Relaxed structures: P-4m2 InGaSb2(001) [zincblende (100)] on Pm-3m BaSnO3(100)

4 cells of InGaSb2(001) on 5 of BaSnO3(100), with [010] along [012]; the film is strained by +3.7% and +3.7% in the plane and −3.8% along its normal. The learned potential PET-MAD placed the film on the substrate, for up to three pairs of terminations. DFT then relaxed up to 6 Å on each side of the interface, with the rest of the substrate held and the rest of the film rigid, and the same atoms of each slab alone.

The interface (25 Ba, 16 Ga, 16 In, 75 O, 32 Sb and 25 Sn atoms), relaxed in r2SCAN+rVV10:
189
Lattice="4.1233 8.2465 0 -8.2465 4.1233 0 0 0 57.6" pbc="T T F"
O -2.065 2.06 7.287
O -6.188 6.183 7.287
O -2.065 6.183 7.287
O 2.059 6.183 7.287
O -2.065 10.307 7.287
Ba -8.245 4.122 7.411
Ba -4.122 4.122 7.411
Ba 0.001 4.122 7.411
Ba -4.122 8.245 7.411
Ba 0.001 8.245 7.411
Sn -2.063 2.059 9.326
O 0 2.06 9.347
O -6.184 4.122 9.348
O -2.061 4.122 9.348
Sn -6.186 6.183 9.326
O -4.123 6.183 9.347
Sn -2.063 6.183 9.326
O 0 6.183 9.347
Sn 2.061 6.183 9.326
O -6.184 8.245 9.348
O -2.061 8.245 9.348
O 2.062 8.245 9.348
O -4.123 10.307 9.347
Sn -2.063 10.306 9.326
O 0 10.307 9.347
O -2.063 2.062 11.397
Ba -4.126 4.12 11.426
Ba -0.003 4.12 11.426
O -6.186 6.185 11.397
O -2.063 6.185 11.397
O 2.061 6.185 11.397
Ba -4.126 8.244 11.426
Ba -0.002 8.244 11.426
Ba 4.121 8.244 11.426
O -2.063 10.309 11.397
O -4.123 2.062 13.46
Sn -2.062 2.062 13.46
O 0 2.062 13.46
O -6.185 4.123 13.46
O -2.062 4.123 13.46
O 2.062 4.123 13.46
Sn -6.185 6.185 13.46
O -4.123 6.185 13.46
Sn -2.062 6.185 13.46
O 0 6.185 13.46
Sn 2.062 6.185 13.46
O -2.062 8.247 13.46
O 2.062 8.246 13.46
O -4.123 10.308 13.46
Sn -2.062 10.308 13.46
Ba 0 0 15.522
O -2.062 2.062 15.522
Ba -4.123 4.123 15.522
Ba 0 4.123 15.522
O -6.185 6.185 15.522
O -2.062 6.185 15.522
O 2.062 6.185 15.522
Ba -4.123 8.246 15.522
Ba 0 8.246 15.522
O -2.062 10.308 15.522
O -4.123 2.062 17.583
Sn -2.062 2.062 17.583
O 0 2.062 17.583
O -6.185 4.123 17.583
O -2.062 4.123 17.583
O 2.062 4.123 17.583
Sn -6.185 6.185 17.583
O -4.123 6.185 17.583
Sn -2.062 6.185 17.583
O 0 6.185 17.583
Sn 2.062 6.185 17.583
O -2.062 8.247 17.583
O 2.062 8.246 17.583
O -4.123 10.308 17.583
Sn -2.062 10.308 17.583
Ba 0 0 19.645
O -2.062 2.062 19.645
Ba -4.123 4.123 19.645
Ba 0 4.123 19.645
O -6.185 6.185 19.645
O -2.062 6.185 19.645
O 2.062 6.185 19.645
Ba -4.123 8.246 19.645
Ba 0 8.246 19.645
O -2.062 10.308 19.645
O -2.056 8.243 21.638
O -4.121 2.097 21.67
Sn -2.073 2.059 21.727
O -0.004 2.066 21.744
O -6.216 4.124 21.732
Sn -6.179 6.183 21.727
O -4.122 6.156 21.671
Sn -2.059 6.189 21.718
O -0.004 6.185 21.698
Sn 2.06 6.194 21.679
O -6.183 8.244 21.687
O 2.052 8.255 21.672
O -4.119 10.301 21.683
Sn -2.057 10.301 21.698
O -2.03 4.118 21.768
Ba 0.009 0.023 23.709
Ba -4.128 4.136 23.74
Ba 0.037 4.112 23.733
O 2.07 6.231 23.706
Ba -4.13 8.243 23.654
Ba -0.02 8.244 23.732
O -1.977 10.174 23.748
O -2.199 1.917 23.84
O -6.062 6.24 23.831
O -2.156 6.338 23.791
O 0.01 2.058 25.527
O -2.127 4.168 25.46
O 0.061 6.133 25.512
O -4.187 10.462 25.53
O -6.074 4.021 25.555
Sn 2.063 6.208 25.735
Sn -2.185 10.313 25.805
Sn -1.949 2.209 25.898
Sn -1.974 6.123 25.887
Sn -6.269 5.989 25.961
O -5.866 8.309 25.978
O -2.519 8.27 25.956
O -0.21 9.882 26.111
O -4.084 6.276 26.172
O 1.851 8.194 26.216
Ga -4.21 8.011 26.961
Ga 0.417 8.655 27.464
Sb -0.752 6.625 28.567
Sb -2.465 2.406 28.68
Sb -3.891 9.838 28.738
Sb -6.025 6.046 28.79
In -4.533 3.956 29.937
In 1.763 5.848 30.035
In -0.194 1.688 30.181
In -2.44 8.051 30.379
Sb 0.718 3.868 31.807
Sb -3.423 5.871 31.832
Sb 2.761 7.943 31.794
Sb -1.249 10.162 31.812
Ga -1.304 4.946 33.251
Ga -5.427 7.007 33.251
Ga 0.758 9.069 33.251
Ga -3.366 11.131 33.251
Sb -2.341 2.888 34.683
Sb -6.464 4.949 34.683
Sb -0.28 7.011 34.683
Sb -4.403 9.073 34.683
In -0.281 1.855 36.325
In -4.404 3.917 36.325
In 1.781 5.978 36.325
In -2.342 8.04 36.325
Sb 0.755 3.914 37.964
Sb -3.368 5.976 37.964
Sb 2.817 8.038 37.964
Sb -1.306 10.099 37.964
Ga -1.304 4.946 39.398
Ga -5.427 7.007 39.398
Ga 0.758 9.069 39.398
Ga -3.366 11.131 39.398
Sb -2.341 2.888 40.83
Sb -6.464 4.949 40.83
Sb -0.28 7.011 40.83
Sb -4.403 9.073 40.83
In -0.281 1.855 42.472
In -4.404 3.917 42.472
In 1.781 5.978 42.472
In -2.342 8.04 42.472
Sb 0.755 3.914 44.112
Sb -3.368 5.976 44.112
Sb 2.817 8.038 44.112
Sb -1.306 10.099 44.112
Ga -1.304 4.946 45.546
Ga -5.427 7.007 45.546
Ga 0.758 9.069 45.546
Ga -3.366 11.131 45.546
Sb -2.342 2.887 46.959
Sb -6.462 4.954 46.956
Sb -0.277 7.015 46.956
Sb -4.403 9.072 46.959
In -0.277 1.854 48.623
In -4.406 3.919 48.624
In 1.779 5.98 48.624
In -2.339 8.039 48.623
Sb 0.942 3.822 50.348
Ga -1.31 4.939 50.346
Sb -3.553 6.069 50.347
Sb 2.632 8.13 50.347
Sb -1.119 10.007 50.348
Ga -3.371 11.123 50.346

The strained slab of P-4m2 InGaSb2(001) [zincblende (100)] alone (16 Ga, 16 In and 32 Sb atoms), relaxed in r2SCAN+rVV10:
64
Lattice="4.1233 8.2465 0 -8.2465 4.1233 0 0 0 35.84" pbc="T T F"
Sb -2.244 3.082 6.928
Sb -6.565 4.749 6.928
Sb -0.38 6.81 6.928
Sb -4.306 9.267 6.928
Ga -5.434 7.007 6.954
Ga 0.751 9.069 6.954
In -0.282 1.851 8.683
In -4.406 3.913 8.683
In 1.778 5.974 8.683
In -2.344 8.036 8.683
Sb 0.745 3.913 10.344
Sb -3.37 5.971 10.344
Sb 2.815 8.033 10.344
Sb -1.316 10.098 10.344
Ga -1.313 4.94 11.773
Ga -5.436 7.002 11.773
Ga 0.749 9.063 11.773
Ga -3.374 11.125 11.773
Sb -2.35 2.882 13.205
Sb -6.473 4.944 13.205
Sb -0.288 7.006 13.205
Sb -4.412 9.067 13.205
In -0.289 1.849 14.847
In -4.412 3.911 14.847
In 1.772 5.973 14.847
In -2.351 8.034 14.847
Sb 0.747 3.909 16.487
Sb -3.377 5.97 16.487
Sb 2.808 8.032 16.487
Sb -1.315 10.094 16.487
Ga -1.313 4.94 17.921
Ga -5.436 7.002 17.921
Ga 0.749 9.063 17.921
Ga -3.374 11.125 17.921
Sb -2.35 2.882 19.353
Sb -6.473 4.944 19.353
Sb -0.288 7.006 19.353
Sb -4.412 9.067 19.353
In -0.289 1.849 20.995
In -4.412 3.911 20.995
In 1.772 5.973 20.995
In -2.351 8.034 20.995
Sb 0.747 3.909 22.634
Sb -3.377 5.97 22.634
Sb 2.808 8.032 22.634
Sb -1.315 10.094 22.634
Ga -1.313 4.94 24.068
Ga -5.436 7.002 24.068
Ga 0.749 9.063 24.068
Ga -3.374 11.125 24.068
Sb -2.35 2.881 25.482
Sb -6.47 4.948 25.479
Sb -0.285 7.01 25.479
Sb -4.412 9.066 25.482
In -0.286 1.849 27.146
In -4.415 3.913 27.147
In 1.77 5.975 27.147
In -2.348 8.034 27.146
Sb 0.934 3.817 28.87
Ga -1.318 4.933 28.869
Sb -3.562 6.063 28.869
Sb 2.623 8.125 28.869
Sb -1.128 10.002 28.87
Ga -3.38 11.118 28.869

The interface (25 Ba, 16 Ga, 16 In, 75 O, 32 Sb and 25 Sn atoms), relaxed in r2SCAN+rVV10:
189
Lattice="4.1233 8.2465 0 -8.2465 4.1233 0 0 0 56" pbc="T T F"
O -2.065 2.06 6.541
O -6.188 6.183 6.541
O -2.065 6.183 6.541
O 2.059 6.183 6.541
O -2.065 10.307 6.541
Ba -8.245 4.122 6.665
Ba -4.122 4.122 6.665
Ba 0.001 4.122 6.665
Ba -4.122 8.245 6.665
Ba 0.001 8.245 6.665
Sn -2.063 2.059 8.58
O 0 2.06 8.601
O -6.184 4.122 8.601
O -2.061 4.122 8.601
Sn -6.186 6.183 8.58
O -4.123 6.183 8.601
Sn -2.063 6.183 8.58
O 0 6.183 8.601
Sn 2.061 6.183 8.58
O -6.184 8.245 8.601
O -2.061 8.245 8.601
O 2.062 8.245 8.601
O -4.123 10.307 8.601
Sn -2.063 10.306 8.58
O 0 10.307 8.601
O -2.063 2.062 10.65
Ba -4.126 4.12 10.679
Ba -0.003 4.12 10.679
O -6.186 6.185 10.65
O -2.063 6.185 10.65
O 2.061 6.185 10.65
Ba -4.126 8.244 10.679
Ba -0.002 8.244 10.679
Ba 4.121 8.244 10.679
O -2.063 10.309 10.65
O -4.123 2.062 12.714
Sn -2.062 2.062 12.714
O 0 2.062 12.714
O -6.185 4.123 12.714
O -2.062 4.123 12.714
O 2.062 4.123 12.714
Sn -6.185 6.185 12.714
O -4.123 6.185 12.714
Sn -2.062 6.185 12.714
O 0 6.185 12.714
Sn 2.062 6.185 12.714
O -2.062 8.247 12.714
O 2.062 8.246 12.714
O -4.123 10.308 12.714
Sn -2.062 10.308 12.714
Ba 0 0 14.775
O -2.062 2.062 14.775
Ba -4.123 4.123 14.775
Ba 0 4.123 14.775
O -6.185 6.185 14.775
O -2.062 6.185 14.775
O 2.062 6.185 14.775
Ba -4.123 8.246 14.775
Ba 0 8.246 14.775
O -2.062 10.308 14.775
O -4.123 2.062 16.837
Sn -2.062 2.062 16.837
O 0 2.062 16.837
O -6.185 4.123 16.837
O -2.062 4.123 16.837
O 2.062 4.123 16.837
Sn -6.185 6.185 16.837
O -4.123 6.185 16.837
Sn -2.062 6.185 16.837
O 0 6.185 16.837
Sn 2.062 6.185 16.837
O -2.062 8.247 16.837
O 2.062 8.246 16.837
O -4.123 10.308 16.837
Sn -2.062 10.308 16.837
Ba 0 0 18.899
O -2.062 2.062 18.899
Ba -4.123 4.123 18.899
Ba 0 4.123 18.899
O -6.185 6.185 18.899
O -2.062 6.185 18.899
O 2.062 6.185 18.899
Ba -4.123 8.246 18.899
Ba 0 8.246 18.899
O -2.062 10.308 18.899
O -4.129 2.071 20.934
Sn -2.068 2.054 20.938
O -6.192 4.126 20.884
O -4.124 6.213 20.935
O 2.071 8.241 20.924
O -4.122 10.27 20.919
Sn -2.065 10.315 20.937
O -0.007 2.061 20.966
O -2.071 4.124 20.952
O 2.031 4.122 21.016
Sn -6.192 6.178 20.973
Sn -2.063 6.188 20.981
O 0.005 6.188 21.003
Sn 2.073 6.184 20.978
O -2.027 8.248 20.991
Ba -4.114 4.154 22.949
O -2.121 2 22.982
Ba -8.242 4.127 22.986
Ba -0.044 4.13 23.013
O -6.113 6.018 23.041
Ba -4.127 8.207 23.005
Ba 0.009 8.232 22.994
O -2.119 10.454 22.973
O -2.159 6.13 23.075
O 2.19 6.318 23.065
O -6.146 8.194 24.705
O -0.054 2.048 24.806
O 0.02 6.197 24.798
O -2.104 8.336 24.798
Sn -2.056 2.031 25.007
O -4.1 2.105 24.97
Sn -2.019 10.298 24.983
Sn 1.994 6.044 25.126
Sn -6.279 6.235 25.142
O -2.209 4.072 25.221
Sn -1.96 6.34 25.198
O -5.949 4.075 25.302
O -4.165 6.073 25.297
O -4.023 10.56 25.294
O 2.186 8.275 25.428
In -4.027 4.269 26.429
In 3.705 7.794 26.972
Sb 2.34 5.512 27.956
Sb -7.345 5.842 28.003
Sb -2.128 6.514 28.086
Sb -4.101 2.445 28.42
Ga -3.706 8.421 29.195
Ga -1.594 2.393 29.398
Ga 0.27 6.504 29.357
Ga -5.688 4.311 29.593
Sb 1.45 8.475 30.83
Sb -2.781 10.457 30.836
Sb -0.611 4.404 30.881
Sb -4.726 6.458 30.883
In 1.399 3.273 32.505
In -2.725 5.335 32.505
In 3.46 7.397 32.505
In -0.663 9.458 32.505
Sb 0.373 1.21 34.145
Sb -3.751 3.271 34.145
Sb 2.434 5.333 34.145
Sb -1.689 7.394 34.145
Ga -1.687 2.241 35.579
Ga -5.81 4.303 35.579
Ga 0.375 6.364 35.579
Ga -3.748 8.426 35.579
Sb -0.662 4.306 37.011
Sb -4.785 6.368 37.011
Sb 1.4 8.43 37.011
Sb -2.724 10.491 37.011
In 1.399 3.273 38.653
In -2.725 5.335 38.653
In 3.46 7.397 38.653
In -0.663 9.458 38.653
Sb 0.373 1.21 40.292
Sb -3.751 3.271 40.292
Sb 2.434 5.333 40.292
Sb -1.689 7.394 40.292
Ga -1.687 2.241 41.726
Ga -5.81 4.303 41.726
Ga 0.375 6.364 41.726
Ga -3.748 8.426 41.726
Sb -0.662 4.306 43.158
Sb -4.785 6.368 43.158
Sb 1.4 8.43 43.158
Sb -2.724 10.491 43.158
In 1.399 3.273 44.8
In -2.725 5.335 44.8
In 3.46 7.397 44.8
In -0.663 9.458 44.8
Sb 0.381 1.226 46.435
Sb -3.758 3.255 46.436
Sb 2.427 5.317 46.436
Sb -1.68 7.411 46.435
Ga -1.691 2.24 47.909
Ga -5.812 4.297 47.907
Ga 0.373 6.359 47.907
Ga -3.752 8.425 47.909
Sb -1.006 4.476 49.408
Sb -4.431 6.189 49.405
Sb 1.754 8.251 49.405
Sb -3.068 10.661 49.408
In 1.4 3.258 49.462
In -0.661 9.443 49.462

The strained slab of P-4m2 InGaSb2(001) [zincblende (100)] alone (16 Ga, 16 In and 32 Sb atoms), relaxed in r2SCAN+rVV10:
64
Lattice="4.1233 8.2465 0 -8.2465 4.1233 0 0 0 35.84" pbc="T T F"
In -2.787 5.274 6.896
In 3.398 7.336 6.895
Sb 0.485 1.512 7.099
Sb -3.999 2.852 7.1
Sb 2.186 4.913 7.099
Sb -1.576 7.697 7.1
Ga -1.757 2.182 8.645
Ga -5.88 4.244 8.645
Ga 0.305 6.305 8.645
Ga -3.819 8.367 8.645
Sb -0.736 4.248 10.127
Sb -4.841 6.3 10.127
Sb 1.344 8.362 10.126
Sb -2.798 10.433 10.127
In 1.334 3.21 11.767
In -2.79 5.272 11.767
In 3.395 7.334 11.767
In -0.728 9.395 11.767
Sb 0.308 1.147 13.407
Sb -3.816 3.208 13.407
Sb 2.369 5.27 13.407
Sb -1.754 7.332 13.407
Ga -1.752 2.178 14.841
Ga -5.875 4.24 14.841
Ga 0.31 6.301 14.841
Ga -3.813 8.363 14.841
Sb -0.727 4.243 16.273
Sb -4.85 6.305 16.273
Sb 1.335 8.367 16.273
Sb -2.789 10.428 16.273
In 1.334 3.21 17.915
In -2.79 5.272 17.915
In 3.395 7.334 17.915
In -0.728 9.395 17.915
Sb 0.308 1.147 19.554
Sb -3.816 3.208 19.554
Sb 2.369 5.27 19.554
Sb -1.754 7.332 19.554
Ga -1.752 2.178 20.988
Ga -5.875 4.24 20.988
Ga 0.31 6.301 20.988
Ga -3.813 8.363 20.988
Sb -0.727 4.243 22.42
Sb -4.85 6.305 22.42
Sb 1.335 8.367 22.42
Sb -2.789 10.428 22.42
In 1.334 3.21 24.062
In -2.79 5.272 24.062
In 3.395 7.334 24.062
In -0.728 9.395 24.062
Sb 0.316 1.163 25.697
Sb -3.822 3.192 25.698
Sb 2.362 5.254 25.698
Sb -1.745 7.348 25.697
Ga -1.756 2.177 27.171
Ga -5.877 4.234 27.169
Ga 0.308 6.296 27.169
Ga -3.817 8.362 27.171
In 1.335 3.195 28.724
Sb -1.071 4.413 28.67
Sb -4.496 6.126 28.667
Sb 1.689 8.188 28.667
In -0.727 9.38 28.724
Sb -3.133 10.598 28.67

The interface (25 Ba, 16 Ga, 16 In, 75 O, 32 Sb and 25 Sn atoms), relaxed in r2SCAN+rVV10:
189
Lattice="4.1233 8.2465 0 -8.2465 4.1233 0 0 0 57.6" pbc="T T F"
O -0.001 2.059 7.042
O -6.182 4.122 7.042
O -2.059 4.122 7.042
O -4.124 6.182 7.042
O -0.001 6.182 7.042
O -6.182 8.245 7.042
O -2.059 8.245 7.042
O 2.064 8.245 7.042
O -4.124 10.306 7.042
O -0.001 10.306 7.042
Sn -2.063 2.06 7.061
Sn -6.187 6.184 7.061
Sn -2.063 6.184 7.061
Sn 2.06 6.184 7.061
Sn -2.063 10.307 7.061
Ba -4.125 4.12 9.034
Ba -0.002 4.12 9.034
Ba -4.125 8.243 9.034
Ba -0.002 8.243 9.034
Ba 4.122 8.243 9.034
O -2.062 2.061 9.087
O -6.185 6.184 9.087
O -2.062 6.184 9.087
O 2.062 6.184 9.087
O -2.062 10.307 9.087
O -4.123 2.061 11.143
Sn -2.061 2.06 11.149
O 0.001 2.061 11.143
O -6.183 4.122 11.144
O -2.059 4.122 11.144
Sn -6.184 6.183 11.149
O -4.123 6.184 11.143
Sn -2.061 6.183 11.149
O 0.001 6.184 11.143
Sn 2.062 6.183 11.149
O -6.183 8.245 11.144
O -2.059 8.245 11.144
O 2.064 8.245 11.144
O -4.122 10.308 11.143
Sn -2.061 10.306 11.149
Ba 0 0 13.204
O -2.062 2.062 13.204
Ba -4.123 4.123 13.204
Ba 0 4.123 13.204
O -6.185 6.185 13.204
O -2.062 6.185 13.204
O 2.062 6.185 13.204
Ba -4.123 8.246 13.204
Ba 0 8.246 13.204
O -2.062 10.308 13.204
O -4.123 2.062 15.265
Sn -2.062 2.062 15.265
O 0 2.062 15.265
O -6.185 4.123 15.265
O -2.062 4.123 15.265
O 2.062 4.123 15.265
Sn -6.185 6.185 15.265
O -4.123 6.185 15.265
Sn -2.062 6.185 15.265
O 0 6.185 15.265
Sn 2.062 6.185 15.265
O -2.062 8.247 15.265
O 2.062 8.246 15.265
O -4.123 10.308 15.265
Sn -2.062 10.308 15.265
Ba 0 0 17.327
O -2.062 2.062 17.327
Ba -4.123 4.123 17.327
Ba 0 4.123 17.327
O -6.185 6.185 17.327
O -2.062 6.185 17.327
O 2.062 6.185 17.327
Ba -4.123 8.246 17.327
Ba 0 8.246 17.327
O -2.062 10.308 17.327
O -4.123 2.062 19.389
Sn -2.062 2.062 19.389
O 0 2.062 19.389
O -6.185 4.123 19.389
O -2.062 4.123 19.389
O 2.062 4.123 19.389
Sn -6.185 6.185 19.389
O -4.123 6.185 19.389
Sn -2.062 6.185 19.389
O 0 6.185 19.389
Sn 2.062 6.185 19.389
O -2.062 8.247 19.389
O 2.062 8.246 19.389
O -4.123 10.308 19.389
Sn -2.062 10.308 19.389
O -2.096 1.973 21.443
Ba -4.135 4.117 21.419
Ba 0.01 4.13 21.419
O -6.185 6.185 21.431
O -2.029 6.273 21.443
Ba -0.001 8.247 21.434
Ba -4.123 8.255 21.434
Ba -4.124 12.361 21.433
O 2.14 6.215 21.477
O -2.141 10.28 21.477
O -2.063 4.123 23.33
O -0.013 2.033 23.416
O -4.113 6.211 23.419
Sn -2.087 2.026 23.483
O -6.183 4.104 23.46
O 2.059 4.143 23.459
Sn -6.186 6.184 23.474
Sn -2.04 6.221 23.484
O 0.038 6.234 23.482
O -0.04 10.259 23.481
Sn 2.082 6.156 23.577
Sn -2.084 10.338 23.578
O 2.083 8.18 23.672
O -2.088 8.313 23.669
O -4.125 10.309 23.86
Ba -0.141 4.051 25.317
Ba -3.981 4.194 25.323
O -2.086 2.1 25.474
O -2.038 6.148 25.476
O -6.19 6.186 25.463
Ba 0.028 0.269 25.64
Ba -4.163 7.982 25.637
Ba -0.005 8.246 25.562
O 1.828 5.899 25.836
O -1.83 10.59 25.831
Ga 1.524 5.667 27.701
Ga -1.554 10.835 27.698
Sb 0.199 3.343 28.576
Sb -4.373 4.921 28.573
Sb 2.322 7.843 28.827
Sb -2.383 8.674 28.83
In -2.089 4.131 30.183
In -6.212 6.192 30.337
In -0.03 8.255 30.449
In -4.154 10.319 30.415
Sb -3.092 2.127 31.985
Sb -7.234 4.152 32.02
Sb -1.088 6.135 31.986
Sb -5.192 8.234 32.019
Ga -1.058 1.039 33.434
Ga -5.181 3.101 33.434
Ga 1.003 5.162 33.434
Ga -3.12 7.224 33.434
Sb -0.034 3.104 34.866
Sb -4.157 5.166 34.866
Sb 2.028 7.227 34.866
Sb -2.095 9.289 34.866
In -2.096 4.133 36.508
In -6.22 6.195 36.508
In -0.035 8.256 36.508
In -4.158 10.318 36.508
Sb -3.122 2.069 38.148
Sb -7.245 4.131 38.148
Sb -1.061 6.192 38.148
Sb -5.184 8.254 38.148
Ga -1.058 1.039 39.582
Ga -5.181 3.101 39.582
Ga 1.003 5.162 39.582
Ga -3.12 7.224 39.582
Sb -0.034 3.104 41.014
Sb -4.157 5.166 41.014
Sb 2.028 7.227 41.014
Sb -2.095 9.289 41.014
In -2.096 4.133 42.656
In -6.22 6.195 42.656
In -0.035 8.256 42.656
In -4.158 10.318 42.656
Sb -3.122 2.069 44.295
Sb -7.245 4.131 44.295
Sb -1.061 6.192 44.295
Sb -5.184 8.254 44.295
Ga -1.058 1.039 45.73
Ga -5.181 3.101 45.73
Ga 1.003 5.162 45.73
Ga -3.12 7.224 45.73
Sb -0.031 3.108 47.14
Sb -4.158 5.165 47.143
Sb 2.027 7.227 47.143
Sb -2.092 9.293 47.14
In -2.093 4.133 48.807
In -6.222 6.197 48.808
In -0.037 8.258 48.808
In -4.155 10.317 48.807
Ga -1.064 1.032 50.53
Sb -3.307 2.162 50.53
Sb -7.058 4.039 50.531
Sb -0.873 6.1 50.531
Ga -3.126 7.216 50.53
Sb -5.369 8.347 50.53
